Relaxed point defects in MgN3ScZr (P3m1)

Each is one defect in a periodic cell, named by the atoms that it adds and removes. Nearby atoms may have rearranged, and its site needn't be the most stable one. Unless it was free, the lattice is the bulk crystal's, which may come from another functional.

One N vacancy (Mg9N26Sc9Zr9, charge +3), loosely relaxed in r2SCAN:
53
Lattice="4.8132 -2.7789 -7.7386 0 5.5578 -7.7386 4.8132 2.7789 7.7386" pbc="T T T"
N 4.819 2.807 -11.683
Zr 3.225 1.85 -10.342
N 4.812 0.927 -9.153
N 3.198 3.7 -9.193
N 6.422 3.703 -9.197
Mg 4.816 2.775 -7.766
N 3.243 1.814 -6.507
N 6.397 1.817 -6.503
N 4.822 4.628 -6.503
N 1.593 4.666 -6.505
N 8.045 4.673 -6.503
Sc 3.205 3.707 -5.407
Sc 6.425 3.702 -5.417
Sc 4.821 1.113 -5.257
Sc 7.862 6.386 -5.259
Sc 1.765 6.394 -5.249
N 3.227 -0.008 -3.941
N 6.395 -0.017 -3.948
N 1.604 2.774 -3.887
N 4.807 2.766 -3.933
N 8.025 2.778 -3.893
N 3.204 5.56 -3.94
N 6.424 5.568 -3.927
Zr 1.618 -0.915 -2.615
Zr 4.81 -0.924 -2.618
Zr 3.208 1.84 -2.613
Zr 6.429 1.844 -2.6
Zr 1.594 4.624 -2.605
Zr 4.817 4.629 -2.632
N 4.814 0.937 -1.454
N 3.225 3.719 -1.471
N 6.398 3.714 -1.48
N 4.808 6.461 -1.476
N 1.595 0.931 -1.405
N 8.018 0.924 -1.415
Mg 1.81 2.888 -0.11
Mg 7.825 2.898 -0.105
Mg 4.822 8.105 -0.112
Mg 3.205 0.002 -0.026
Mg 6.421 -0.001 -0.027
Mg 4.814 2.793 -0.022
Mg 3.229 5.546 -0.034
Mg 6.407 5.554 -0.02
N 3.176 1.846 1.235
N 6.47 1.844 1.233
N 4.82 4.63 1.24
Sc 4.81 0.93 2.328
Sc 3.214 3.707 2.385
Sc 6.416 3.707 2.374
Sc 4.815 6.48 2.383
N 4.818 2.783 3.849
Zr 3.21 1.868 5.135
Zr 4.815 4.63 5.128

One N vacancy (Mg9N26Sc9Zr9, charge +1), loosely relaxed in r2SCAN:
53
Lattice="4.8132 -2.7789 -7.7386 0 5.5578 -7.7386 4.8132 2.7789 7.7386" pbc="T T T"
N 4.82 2.773 -11.647
N 4.812 0.93 -9.169
N 3.206 3.703 -9.191
N 6.417 3.706 -9.196
Mg 4.815 2.783 -7.768
N 3.229 1.84 -6.505
N 6.409 1.841 -6.5
N 1.61 4.642 -6.499
N 4.821 4.629 -6.507
N 8.03 4.65 -6.501
Sc 3.21 3.705 -5.395
Sc 6.421 3.704 -5.401
Sc 4.816 1.021 -5.342
N 3.213 0.002 -3.914
N 6.426 0 -3.907
N 1.602 2.775 -3.896
N 4.81 2.756 -3.926
N 8.026 2.778 -3.898
N 3.2 5.563 -3.923
N 6.436 5.573 -3.924
Zr 4.81 -0.926 -2.656
Zr 1.615 -0.922 -2.612
Zr 3.208 1.842 -2.612
Zr 6.421 1.848 -2.608
Zr 1.594 4.632 -2.614
Zr 4.81 4.63 -2.619
Zr 8.029 4.634 -2.61
N 4.814 0.929 -1.454
N 1.602 0.928 -1.424
N 8.02 0.924 -1.431
N 3.22 3.713 -1.448
N 6.414 3.708 -1.448
N 4.813 6.472 -1.45
Mg 1.694 2.823 -0.065
Mg 7.942 2.83 -0.06
Mg 4.818 8.239 -0.066
Mg 3.217 -0.004 -0.028
Mg 6.416 -0.002 -0.03
Mg 4.818 2.786 -0.018
Mg 3.222 5.55 -0.029
Mg 6.413 5.555 -0.016
N 3.203 1.844 1.241
N 6.44 1.844 1.235
N 4.819 4.63 1.239
Sc 4.814 0.927 2.342
Sc 1.678 0.885 2.395
Sc 7.937 0.875 2.399
Sc 3.211 3.707 2.371
Sc 6.414 3.707 2.367
Sc 4.813 6.482 2.37
N 4.818 2.785 3.843
Zr 3.202 1.861 5.125
Zr 4.813 4.632 5.128

One N vacancy (Mg9N26Sc9Zr9, charge +2, atomic moments summing to 0.4 μB), loosely relaxed in r2SCAN:
53
Lattice="4.8132 -2.7789 -7.7386 0 5.5578 -7.7386 4.8132 2.7789 7.7386" pbc="T T T"
N 4.819 2.79 -11.663
Zr 3.221 1.853 -10.348
N 4.812 0.928 -9.16
N 3.202 3.702 -9.19
N 6.421 3.704 -9.194
Mg 4.815 2.778 -7.765
N 3.232 1.83 -6.506
N 6.405 1.829 -6.501
N 4.822 4.629 -6.506
N 1.601 4.652 -6.503
N 8.038 4.658 -6.502
Sc 3.209 3.708 -5.401
Sc 6.421 3.704 -5.409
Sc 4.819 1.059 -5.305
Sc 1.715 6.423 -5.3
Sc 7.907 6.414 -5.308
N 3.22 -0.004 -3.925
N 6.411 -0.008 -3.923
N 1.604 2.775 -3.892
N 4.808 2.759 -3.927
N 8.026 2.779 -3.896
N 3.199 5.562 -3.931
N 6.433 5.571 -3.923
Zr 1.617 -0.92 -2.618
Zr 4.811 -0.927 -2.629
Zr 3.21 1.842 -2.618
Zr 6.425 1.846 -2.607
Zr 1.591 4.629 -2.613
Zr 4.814 4.63 -2.623
N 4.814 0.933 -1.453
N 3.217 3.714 -1.459
N 6.41 3.709 -1.463
N 4.81 6.471 -1.461
N 1.6 0.929 -1.415
N 8.02 0.926 -1.424
Mg 1.75 2.855 -0.086
Mg 7.885 2.861 -0.08
Mg 4.823 8.174 -0.086
Mg 3.21 -0.001 -0.027
Mg 6.419 -0.001 -0.027
Mg 4.815 2.79 -0.022
Mg 3.228 5.547 -0.032
Mg 6.411 5.553 -0.019
N 3.191 1.847 1.238
N 6.451 1.845 1.233
N 4.819 4.629 1.239
Sc 4.81 0.927 2.337
Sc 3.213 3.707 2.379
Sc 6.415 3.707 2.37
Sc 4.814 6.48 2.376
N 4.818 2.783 3.847
Zr 3.206 1.865 5.128
Zr 4.815 4.633 5.126

One Mg vacancy (Mg8N27Sc9Zr9, charge -2), loosely relaxed in r2SCAN:
53
Lattice="4.8132 -2.7789 -7.7386 0 5.5578 -7.7386 4.8132 2.7789 7.7386" pbc="T T T"
N 4.813 2.779 -11.656
N 4.812 0.924 -9.184
N 3.204 3.707 -9.183
N 6.415 3.706 -9.184
Mg 3.23 -0.024 -7.752
Mg 4.812 2.78 -7.762
Mg 6.452 5.55 -7.751
Mg 6.392 -0.028 -7.75
Mg 1.595 2.813 -7.749
Mg 3.173 5.549 -7.748
N 3.205 1.846 -6.514
N 6.427 1.849 -6.509
N 4.817 4.637 -6.511
N 4.814 -0.837 -6.436
N 1.685 4.584 -6.435
N 7.946 4.58 -6.437
Sc 4.807 0.932 -5.382
Sc 3.206 3.705 -5.377
Sc 6.408 3.706 -5.38
N 3.21 -0.002 -3.901
N 6.416 -0.001 -3.902
N 1.609 2.776 -3.897
N 4.811 2.778 -3.916
N 8.022 2.779 -3.896
N 3.21 5.555 -3.903
N 6.416 5.557 -3.894
Zr 4.81 -0.912 -2.642
Zr 3.207 1.845 -2.637
Zr 6.41 1.851 -2.64
Zr 1.614 4.628 -2.64
Zr 4.807 4.631 -2.637
Zr 8.009 4.627 -2.641
N 4.812 0.917 -1.452
N 1.66 0.964 -1.503
N 7.957 0.961 -1.511
N 3.197 3.704 -1.458
N 6.42 3.708 -1.456
N 4.808 6.416 -1.508
Mg 4.814 2.779 -0.032
Mg 3.221 5.592 -0.017
N 3.212 1.852 1.222
N 6.42 1.851 1.221
N 4.816 4.628 1.222
Sc 1.559 0.907 2.288
Sc 8.053 0.903 2.28
Sc 4.807 6.528 2.289
Sc 4.806 0.922 2.353
Sc 3.195 3.711 2.352
Sc 6.417 3.712 2.354
N 4.815 2.777 3.839
Zr 3.228 1.867 5.175
Zr 6.393 1.872 5.183
Zr 4.811 4.605 5.178

One Sc vacancy (Mg9N27Sc8Zr9, charge -3), loosely relaxed in r2SCAN:
53
Lattice="4.8132 -2.7789 -7.7386 0 5.5578 -7.7386 4.8132 2.7789 7.7386" pbc="T T T"
N 4.75 2.734 -11.564
N 4.819 0.919 -9.2
N 3.211 3.708 -9.197
N 6.419 3.702 -9.203
Mg 4.815 2.774 -7.763
N 4.691 -0.859 -6.593
N 1.606 4.485 -6.588
N 6.427 1.847 -6.514
N 3.217 1.852 -6.492
N 4.82 4.627 -6.512
N 8.031 4.627 -6.513
Sc 4.825 0.855 -5.425
Sc 6.414 3.704 -5.38
Sc 3.153 3.754 -5.415
N 3.225 -0.006 -3.912
N 1.613 2.78 -3.911
N 4.83 2.779 -3.893
N 8.018 2.782 -3.886
N 6.425 5.545 -3.891
N 6.424 0.075 -3.825
N 3.283 5.514 -3.816
Zr 4.84 -0.945 -2.696
Zr 1.606 4.648 -2.689
Zr 6.419 1.842 -2.62
Zr 3.235 1.855 -2.61
Zr 9.611 1.862 -2.611
Zr 4.814 4.627 -2.621
Zr 8.032 4.633 -2.619
Zr 6.43 7.387 -2.611
N 4.81 0.919 -1.458
N 8.03 0.922 -1.462
N 3.21 3.696 -1.463
N 4.823 6.485 -1.466
N 1.606 0.925 -1.444
N 6.426 3.699 -1.39
Mg 6.42 -0.003 -0.024
Mg 4.839 2.786 -0.021
Mg 8.002 2.79 -0.018
Mg 3.221 5.549 -0.021
Mg 6.422 5.528 -0.022
Mg 0.086 0.046 0.056
Mg 3.135 0.043 0.056
Mg 1.607 2.685 0.054
N 6.423 1.846 1.245
N 3.336 1.923 1.155
N 4.823 4.624 1.243
Sc 4.74 0.944 2.327
Sc 8.084 0.948 2.316
Sc 3.184 3.629 2.328
Sc 6.409 3.705 2.346
Sc 4.865 6.536 2.324
N 4.814 2.77 3.828
Zr 3.193 1.842 5.055

One Sc vacancy (Mg9N27Sc8Zr9, charge -2, atomic moments summing to 0.7 μB), loosely relaxed in r2SCAN:
53
Lattice="4.8132 -2.7789 -7.7386 0 5.5578 -7.7386 4.8132 2.7789 7.7386" pbc="T T T"
N 4.738 2.733 -11.573
Zr 3.221 1.852 -10.348
N 4.82 0.915 -9.186
N 3.206 3.711 -9.191
N 6.417 3.704 -9.213
Mg 4.816 2.777 -7.763
Mg 0.061 5.559 -7.721
N 4.742 -0.886 -6.59
N 1.607 4.506 -6.584
N 3.24 1.826 -6.511
N 6.427 1.845 -6.507
N 4.823 4.626 -6.508
N 8.032 4.628 -6.506
Sc 4.834 0.927 -5.362
Sc 6.41 3.706 -5.379
Sc 3.164 3.756 -5.398
N 3.226 -0.008 -3.917
N 1.613 2.78 -3.913
N 4.823 2.774 -3.908
N 8.026 2.784 -3.888
N 6.432 5.551 -3.898
N 6.417 0.087 -3.84
N 3.283 5.511 -3.842
Zr 4.829 -0.942 -2.69
Zr 1.604 4.65 -2.693
Zr 6.422 1.842 -2.613
Zr 3.225 1.854 -2.601
Zr 4.809 4.632 -2.619
Zr 6.426 7.39 -2.603
N 4.806 0.923 -1.457
N 8.032 0.922 -1.452
N 3.206 3.698 -1.465
N 4.818 6.487 -1.466
N 1.602 0.927 -1.44
N 6.415 3.706 -1.401
Mg 7.979 2.797 -0.057
Mg 6.42 -0.003 -0.026
Mg 1.639 2.712 0.029
Mg 4.85 2.792 -0.026
Mg 3.225 5.547 -0.025
Mg 6.421 5.516 -0.029
Mg 3.144 0.044 0.054
N 6.462 1.842 1.233
N 3.334 1.921 1.155
N 4.838 4.626 1.241
Sc 4.738 0.944 2.328
Sc 3.186 3.641 2.329
Sc 4.84 6.52 2.337
Sc 8.023 0.906 2.374
Sc 6.409 3.706 2.364
N 4.816 2.771 3.826
Zr 3.189 1.836 5.045
Zr 4.801 4.637 5.123

One Zr vacancy (Mg9N27Sc9Zr8, charge -4), loosely relaxed in r2SCAN:
53
Lattice="4.8132 -2.7789 -7.7386 0 5.5578 -7.7386 4.8132 2.7789 7.7386" pbc="T T T"
N 4.812 2.639 -11.725
Zr 3.272 1.945 -10.354
Zr 6.373 1.94 -10.348
N 4.811 0.924 -9.172
N 3.078 3.625 -9.115
N 6.562 3.625 -9.112
Mg 4.82 2.837 -7.814
Mg 6.371 5.527 -7.815
N 4.82 -0.928 -6.488
N 3.222 1.857 -6.504
N 6.418 1.854 -6.508
N 1.619 4.636 -6.509
N 4.823 4.629 -6.513
N 8.022 4.634 -6.507
Sc 3.189 3.697 -5.381
Sc 6.428 3.698 -5.381
Sc 4.811 0.908 -5.333
N 3.093 0.068 -3.991
N 6.541 0.075 -3.983
N 1.598 2.773 -3.923
N 4.817 2.763 -3.921
N 8.039 2.772 -3.923
N 3.196 5.568 -3.92
N 6.433 5.565 -3.924
Zr 1.715 -0.932 -2.61
Zr 7.926 -0.929 -2.61
Zr 3.27 1.762 -2.608
Zr 6.374 1.753 -2.615
Zr 4.826 4.624 -2.573
N 3.207 3.704 -1.469
N 6.408 3.712 -1.462
N 4.815 6.485 -1.469
N 1.6 0.928 -1.436
N 8.026 0.931 -1.431
N 4.82 1.082 -1.375
Mg 3.258 -0.025 -0.071
Mg 1.616 2.784 -0.03
Mg 4.818 2.784 -0.042
Mg 8.016 2.783 -0.031
Mg 3.214 5.556 -0.041
Mg 6.416 5.553 -0.043
N 3.214 1.844 1.229
N 6.423 1.845 1.235
N 4.815 4.632 1.188
Sc 1.582 0.939 2.407
Sc 4.809 0.947 2.356
Sc 8.035 0.937 2.407
Sc 3.204 3.707 2.372
Sc 6.421 3.703 2.369
Sc 4.809 6.488 2.37
N 4.819 2.792 3.815
Zr 4.819 4.63 5.066
Mg 4.814 2.768 7.709

One interstitial N atom (Mg9N28Sc9Zr9, charge +1, atomic moments summing to 1.5 μB), loosely relaxed in r2SCAN:
55
Lattice="4.8132 -2.7789 -7.7386 0 5.5578 -7.7386 4.8132 2.7789 7.7386" pbc="T T T"
N 4.796 2.755 -11.613
Zr 4.801 -0.927 -10.28
Zr 6.387 1.842 -10.343
Zr 4.797 4.605 -10.327
Zr 8.005 4.628 -10.311
N 4.796 0.996 -9.26
N 3.187 3.687 -9.16
N 6.407 3.692 -9.163
Mg 4.798 2.756 -7.752
Mg 3.198 5.534 -7.741
Mg 6.397 5.53 -7.733
N 4.906 -0.502 -7.205
N 3.196 1.817 -6.479
N 6.431 1.833 -6.475
N 1.597 4.614 -6.474
N 4.799 4.605 -6.484
N 8.002 4.603 -6.469
N 4.722 -1.204 -6.168
Sc 3.2 3.668 -5.372
Sc 6.384 3.659 -5.375
Sc 4.794 0.961 -5.339
Sc 1.717 6.388 -5.261
Sc 7.841 6.361 -5.236
N 3.188 -0.025 -3.877
N 6.411 -0.027 -3.89
N 4.803 2.744 -3.908
N 1.597 2.754 -3.87
N 8.006 2.752 -3.871
N 3.209 5.543 -3.893
N 6.373 5.538 -3.875
Zr 3.2 1.811 -2.619
Zr 6.409 1.817 -2.606
Zr 4.8 4.606 -2.59
Zr 8.017 4.612 -2.596
Zr 6.401 7.402 -2.572
N 1.617 0.901 -1.433
N 4.802 0.907 -1.433
N 7.99 0.905 -1.408
N 3.222 3.698 -1.433
N 6.381 3.682 -1.425
N 4.791 6.46 -1.409
Mg 1.885 2.894 -0.073
Mg 7.796 2.853 -0.059
Mg 4.817 2.76 0.007
Mg 6.394 5.546 0.016
Mg 3.218 5.555 0.011
Mg 4.792 8.189 -0.004
N 3.2 1.83 1.266
N 6.413 1.825 1.269
N 4.81 4.609 1.273
Sc 4.787 0.904 2.372
Sc 3.213 3.697 2.42
Sc 6.389 3.688 2.409
Sc 4.796 6.456 2.404
N 4.803 2.772 3.883

One interstitial N atom (Mg9N28Sc9Zr9, charge +3), loosely relaxed in r2SCAN:
55
Lattice="4.8132 -2.7789 -7.7386 0 5.5578 -7.7386 4.8132 2.7789 7.7386" pbc="T T T"
N 4.789 2.767 -11.641
Zr 6.398 1.838 -10.343
Zr 4.798 4.612 -10.317
N 4.787 0.941 -9.168
N 3.183 3.683 -9.162
N 6.4 3.686 -9.172
Mg 4.796 2.754 -7.742
Mg 3.19 5.535 -7.745
Mg 6.388 5.527 -7.727
N 5.315 -0.607 -6.984
N 3.213 1.798 -6.478
N 6.415 1.816 -6.493
N 1.57 4.639 -6.477
N 4.794 4.605 -6.468
N 8.007 4.612 -6.482
N 4.503 -1.14 -6.356
Sc 3.165 3.682 -5.382
Sc 6.36 3.681 -5.35
Sc 4.762 1.057 -5.239
Sc 1.702 6.378 -5.239
Sc 7.795 6.356 -5.201
N 3.204 -0.029 -3.91
N 6.391 -0.028 -3.909
N 4.804 2.742 -3.913
N 1.587 2.759 -3.863
N 8.007 2.752 -3.861
N 3.182 5.549 -3.916
N 6.374 5.522 -3.884
Zr 7.996 -0.927 -2.582
Zr 3.191 1.814 -2.608
Zr 6.412 1.816 -2.58
Zr 9.615 1.834 -2.561
Zr 4.806 4.614 -2.607
Zr 8.016 4.605 -2.571
Zr 6.4 7.409 -2.563
N 3.235 3.718 -1.48
N 1.617 0.894 -1.436
N 4.795 0.912 -1.427
N 8.003 0.909 -1.388
N 6.381 3.685 -1.431
N 4.787 6.446 -1.435
Mg 7.795 2.861 -0.066
Mg 1.991 2.977 -0.119
Mg 4.778 8.077 -0.071
Mg 4.843 2.774 -0.003
Mg 6.398 5.533 0.012
Mg 3.236 5.56 -0.017
N 3.18 1.837 1.254
N 6.409 1.821 1.266
N 4.805 4.609 1.265
Sc 4.764 0.902 2.384
Sc 3.211 3.708 2.432
Sc 6.38 3.693 2.41
Sc 4.783 6.451 2.416
N 4.795 2.762 3.877

One interstitial N atom (Mg9N28Sc9Zr9, charge -1), loosely relaxed in r2SCAN:
55
Lattice="4.8132 -2.7789 -7.7386 0 5.5578 -7.7386 4.8132 2.7789 7.7386" pbc="T T T"
N 4.802 2.785 -11.705
Zr 6.41 1.902 -10.365
N 4.842 0.959 -9.183
N 3.193 3.71 -9.217
N 6.11 3.896 -9.248
N 7.265 3.243 -9
Mg 3.224 0.005 -7.761
Mg 1.651 2.797 -7.766
Mg 4.769 2.798 -7.765
N 4.837 -0.923 -6.538
N 6.468 1.847 -6.485
N 3.234 1.865 -6.529
N 1.632 4.631 -6.508
N 4.828 4.638 -6.523
N 8.063 4.615 -6.481
Sc 4.839 0.939 -5.411
Sc 3.226 3.726 -5.38
Sc 6.431 3.71 -5.395
N 3.205 0.024 -3.98
N 6.421 0.032 -3.965
N 3.217 5.568 -3.954
N 1.615 2.8 -3.898
N 4.831 2.79 -3.928
N 8.039 2.785 -3.894
N 6.431 5.561 -3.93
Zr 4.738 -0.872 -2.719
Zr 7.985 -0.92 -2.629
Zr 0.009 1.864 -2.6
Zr 3.206 1.89 -2.636
Zr 6.407 1.869 -2.636
Zr 4.8 4.656 -2.564
Zr 8.018 4.654 -2.64
N 1.601 0.942 -1.462
N 4.814 0.962 -1.474
N 6.444 3.706 -1.46
N 8.021 0.905 -1.445
N 3.323 3.588 -1.431
N 4.99 6.468 -1.435
Mg 3.223 0.009 -0.043
Mg 6.391 0.051 -0.028
Mg 4.833 2.745 -0.032
Mg 1.654 2.792 -0.028
Mg 4.834 8.305 -0.026
Mg 3.423 5.431 0.215
N 6.432 1.848 1.212
N 3.237 1.851 1.231
N 4.885 4.606 1.298
Sc 1.612 0.933 2.327
Sc 8.035 0.918 2.326
Sc 4.816 0.919 2.359
Sc 3.221 3.67 2.408
Sc 6.45 3.696 2.354
Sc 4.856 6.508 2.404
N 4.818 2.785 3.838
Zr 6.399 1.854 5.108

One interstitial N atom (Mg9N28Sc9Zr9, charge -3), loosely relaxed in r2SCAN:
55
Lattice="4.8132 -2.7789 -7.7386 0 5.5578 -7.7386 4.8132 2.7789 7.7386" pbc="T T T"
N 4.501 2.593 -11.731
N 6.425 3.706 -11.292
Zr 3.216 1.855 -10.334
N 4.821 0.922 -9.164
N 3.209 3.716 -9.157
N 6.408 3.711 -8.915
Mg 6.413 0.039 -7.783
Mg 4.85 2.798 -7.756
Mg 7.986 2.801 -7.763
Mg 3.25 5.534 -7.778
Mg 6.42 5.518 -7.759
Mg 3.213 0 -7.739
Mg 1.609 2.776 -7.741
N 4.794 -0.915 -6.533
N 3.211 1.851 -6.506
N 6.426 1.858 -6.492
N 1.609 4.605 -6.532
N 4.829 4.627 -6.487
N 8.022 4.626 -6.494
Sc 4.833 0.951 -5.359
Sc 3.24 3.712 -5.359
Sc 6.416 3.706 -5.376
N 6.421 0.365 -3.989
N 3.519 5.377 -3.989
N 3.216 -0.001 -3.906
N 1.611 2.778 -3.902
N 4.792 2.762 -3.883
N 8.05 2.766 -3.88
N 6.423 5.585 -3.881
Zr 4.86 -0.955 -2.66
Zr 1.609 4.681 -2.67
Zr 3.216 1.853 -2.607
Zr 6.421 1.852 -2.595
Zr 4.82 4.628 -2.598
N 1.604 0.927 -1.442
N 4.804 0.919 -1.424
N 8.032 0.924 -1.43
N 3.193 3.702 -1.434
N 6.408 3.71 -1.386
N 4.813 6.498 -1.435
Mg 9.593 -0.015 -0.047
Mg 4.819 2.779 -0.005
N 3.237 1.865 1.209
N 6.42 1.854 1.233
N 4.821 4.627 1.234
Sc 1.603 0.927 2.221
Sc 6.413 3.708 2.347
Sc 4.822 0.897 2.382
Sc 8.01 0.897 2.377
Sc 3.183 3.727 2.375
Sc 4.781 6.496 2.371
N 4.821 2.78 3.842
Zr 3.173 1.827 5.072
Zr 6.428 1.846 5.13
Zr 4.811 4.641 5.118

One interstitial N atom (Mg9N28Sc9Zr9, charge +2, atomic moments summing to 0.7 μB), loosely relaxed in r2SCAN:
55
Lattice="4.8132 -2.7789 -7.7386 0 5.5578 -7.7386 4.8132 2.7789 7.7386" pbc="T T T"
N 4.795 2.755 -11.614
Zr 6.39 1.836 -10.344
Zr 4.806 4.605 -10.324
Zr 8.012 4.62 -10.315
N 4.794 0.977 -9.259
N 3.181 3.69 -9.166
N 6.411 3.691 -9.171
Mg 4.801 2.757 -7.75
Mg 3.204 5.531 -7.74
Mg 6.4 5.533 -7.735
N 4.95 -0.47 -7.135
N 3.208 1.814 -6.471
N 6.405 1.816 -6.492
N 1.59 4.621 -6.476
N 4.807 4.603 -6.476
N 8.012 4.617 -6.477
N 4.707 -1.246 -6.241
Sc 3.181 3.684 -5.376
Sc 6.37 3.678 -5.358
Sc 4.772 1.045 -5.256
Sc 1.729 6.384 -5.249
Sc 7.804 6.365 -5.214
N 3.203 -0.026 -3.898
N 6.397 -0.028 -3.906
N 4.804 2.746 -3.909
N 8.005 2.748 -3.872
N 1.597 2.755 -3.876
N 3.207 5.539 -3.9
N 6.376 5.533 -3.881
Zr 3.189 1.824 -2.602
Zr 6.409 1.828 -2.583
Zr 9.621 1.846 -2.573
Zr 4.8 4.609 -2.591
Zr 8.017 4.611 -2.589
Zr 6.395 7.406 -2.571
N 1.613 0.902 -1.423
N 4.797 0.91 -1.434
N 8.005 0.91 -1.407
N 3.229 3.697 -1.44
N 6.38 3.681 -1.424
N 4.791 6.451 -1.422
Mg 1.92 2.888 -0.081
Mg 7.796 2.868 -0.054
Mg 4.825 2.758 0.016
Mg 3.22 5.542 0.001
Mg 6.401 5.539 0.018
Mg 4.803 8.109 -0.042
N 3.2 1.831 1.269
N 6.421 1.826 1.273
N 4.809 4.61 1.271
Sc 4.777 0.911 2.368
Sc 3.201 3.697 2.418
Sc 6.38 3.69 2.408
Sc 4.785 6.456 2.406
N 4.799 2.768 3.875

One interstitial Sc atom (Mg9N27Sc10Zr9, charge +3), loosely relaxed in r2SCAN:
55
Lattice="4.8132 -2.7789 -7.7386 0 5.5578 -7.7386 4.8132 2.7789 7.7386" pbc="T T T"
Sc 6.414 3.707 -12.733
N 4.827 2.787 -11.638
N 4.825 0.946 -9.178
N 3.23 3.701 -9.174
N 6.416 3.705 -9.167
Mg 6.421 0.526 -7.844
Mg 3.655 5.301 -7.84
Mg 9.171 5.289 -7.846
Mg 4.815 2.781 -7.722
Mg 8.019 2.779 -7.725
Mg 6.417 5.553 -7.722
N 4.836 -0.94 -6.531
N 3.223 1.858 -6.495
N 1.611 4.657 -6.537
N 6.424 1.907 -6.446
N 4.864 4.603 -6.444
N 7.977 4.599 -6.447
Sc 4.801 0.947 -5.361
Sc 3.212 3.694 -5.366
Sc 6.413 3.706 -5.326
N 3.222 -0.007 -3.916
N 6.415 -0.016 -3.899
N 1.607 2.789 -3.913
N 4.81 2.769 -3.888
N 8.026 2.777 -3.879
N 3.198 5.563 -3.898
N 6.424 5.563 -3.883
Zr 3.231 1.86 -2.67
Zr 4.812 -0.929 -2.609
Zr 6.421 1.854 -2.585
Zr 1.602 4.631 -2.616
Zr 4.819 4.626 -2.583
Zr 8.025 4.628 -2.587
N 1.608 0.924 -1.629
N 4.826 0.907 -1.438
N 8.01 0.904 -1.442
N 3.195 3.725 -1.444
N 6.414 3.705 -1.441
N 4.787 6.482 -1.446
Mg 4.822 2.779 -0.027
Mg 8.018 2.783 -0.015
Mg 6.422 5.55 -0.025
Sc 1.594 0.93 0.328
N 3.19 1.833 1.203
N 6.421 1.837 1.244
N 4.8 4.638 1.243
Sc 6.416 3.705 2.333
Sc 4.823 0.928 2.371
Sc 7.995 0.924 2.378
Sc 3.216 3.717 2.371
Sc 4.804 6.467 2.371
N 4.806 2.773 3.826
Zr 6.423 1.829 5.068
Zr 3.208 1.853 5.122
Zr 4.795 4.642 5.067

One interstitial Zr atom (Mg9N27Sc9Zr10, charge +4), loosely relaxed in r2SCAN:
55
Lattice="4.8132 -2.7789 -7.7386 0 5.5578 -7.7386 4.8132 2.7789 7.7386" pbc="T T T"
N 4.809 2.819 -11.673
Zr 3.212 1.925 -10.368
N 4.781 0.978 -9.233
N 3.202 3.782 -9.22
N 6.441 3.768 -9.205
Mg 5.884 -0.13 -7.899
Mg 3.207 0.054 -7.773
Mg 1.64 2.836 -7.799
Mg 4.78 2.836 -7.791
Zr 8.028 3.1 -7.789
N 6.523 1.857 -6.633
N 4.75 -0.904 -6.492
N 3.213 1.88 -6.528
N 1.581 4.659 -6.529
N 4.839 4.66 -6.529
N 8.022 4.669 -6.537
Sc 4.79 0.97 -5.398
Sc 3.202 3.755 -5.436
Sc 0.063 3.798 -5.333
Sc 6.343 3.791 -5.34
Sc 8.017 1.036 -5.158
N 1.59 2.829 -3.969
N 4.826 2.83 -3.961
N 3.205 0.056 -3.922
N 6.419 0.066 -3.938
N 8.02 2.818 -3.949
N 3.207 5.618 -3.942
N 6.417 5.6 -3.936
Zr 3.21 1.921 -2.667
Zr 6.431 1.912 -2.666
Zr 9.617 1.909 -2.666
Zr 1.596 4.705 -2.709
Zr 4.826 4.704 -2.718
Zr 1.621 -0.849 -2.637
Zr 4.809 -0.849 -2.626
N 3.205 3.804 -1.612
N 1.577 0.999 -1.471
N 4.827 0.999 -1.472
N 8.018 0.983 -1.49
N 6.441 3.76 -1.494
N 4.781 6.546 -1.466
Mg 5.339 2.666 -0.152
Mg 0.032 0.069 -0.05
Mg 3.209 0.051 -0.03
Mg 6.392 0.072 -0.045
Mg 3.2 3.394 0.241
N 4.707 4.618 1.097
N 6.485 1.876 1.246
N 3.21 1.8 1.255
Sc 1.599 0.976 2.33
Sc 4.806 0.973 2.326
Sc 6.428 3.758 2.342
Sc 8.016 1.008 2.383
N 4.806 2.847 3.797
Zr 3.213 1.937 5.023

One interstitial Zr atom (Mg9N27Sc9Zr10, charge +3, atomic moments summing to 0.7 μB), loosely relaxed in r2SCAN:
55
Lattice="4.8132 -2.7789 -7.7386 0 5.5578 -7.7386 4.8132 2.7789 7.7386" pbc="T T T"
N 4.797 2.829 -11.682
Zr 3.21 1.924 -10.378
N 4.787 0.986 -9.225
N 3.21 3.779 -9.21
N 6.443 3.786 -9.185
Mg 5.881 -0.128 -7.906
Mg 3.206 0.054 -7.773
Mg 1.638 2.834 -7.798
Mg 4.788 2.839 -7.795
Zr 8.026 3.09 -7.798
N 6.52 1.851 -6.63
N 4.75 -0.905 -6.5
N 3.213 1.882 -6.532
N 1.581 4.657 -6.536
N 4.833 4.661 -6.527
N 8.015 4.673 -6.54
Sc 4.795 0.969 -5.397
Sc 3.211 3.754 -5.429
Sc 0.068 3.792 -5.334
Sc 6.353 3.792 -5.337
Sc 8.031 1.036 -5.14
N 1.591 2.826 -3.971
N 4.819 2.825 -3.969
N 8.014 2.831 -3.95
N 3.196 0.059 -3.937
N 6.403 0.066 -3.94
N 3.2 5.615 -3.946
N 6.41 5.608 -3.942
Zr 3.2 1.911 -2.668
Zr 6.422 1.907 -2.668
Zr 9.607 1.909 -2.675
Zr 1.586 4.698 -2.717
Zr 4.822 4.698 -2.719
Zr 4.792 -0.859 -2.635
Zr 1.629 -0.843 -2.641
N 3.211 3.812 -1.598
N 1.582 1.006 -1.457
N 4.839 1.008 -1.467
N 8.029 0.987 -1.483
N 6.445 3.766 -1.491
N 4.782 6.551 -1.463
Mg 5.343 2.673 -0.152
Mg 0.028 0.066 -0.05
Mg 3.212 0.05 -0.035
Mg 6.39 0.066 -0.046
Mg 3.196 3.389 0.252
N 4.707 4.61 1.107
N 6.481 1.873 1.24
N 3.207 1.792 1.257
Sc 1.607 0.973 2.331
Sc 4.816 0.972 2.331
Sc 8.026 1.007 2.385
Sc 6.445 3.755 2.354
N 4.814 2.84 3.792
Zr 3.205 1.941 5.014
